Relaxed crystal structures

CuBe2InTe4 (I-42m), relaxed in r2SCAN:
{"group": "I-42m", "cell": {"a": 5.928, "c": 12.009}, "sites": [["Cu", "2a", 0, 0, 0], ["In", "2b", 0, 0, 0.5], ["Be", "4d", 0, 0.5, 0.25], ["Te", "8i", 0.2335, 0.2335, 0.1381]]}

Be2AuInTe4 (I-4), relaxed in r2SCAN:
{"group": "I-4", "cell": {"a": 6.07, "c": 11.871}, "sites": [["Be", "2a", 0, 0, 0], ["Be", "2c", 0, 0.5, 0.25], ["In", "2b", 0, 0, 0.5], ["Au", "2d", 0, 0.5, 0.75], ["Te", "8g", 0.2057, 0.2446, 0.1286]]}
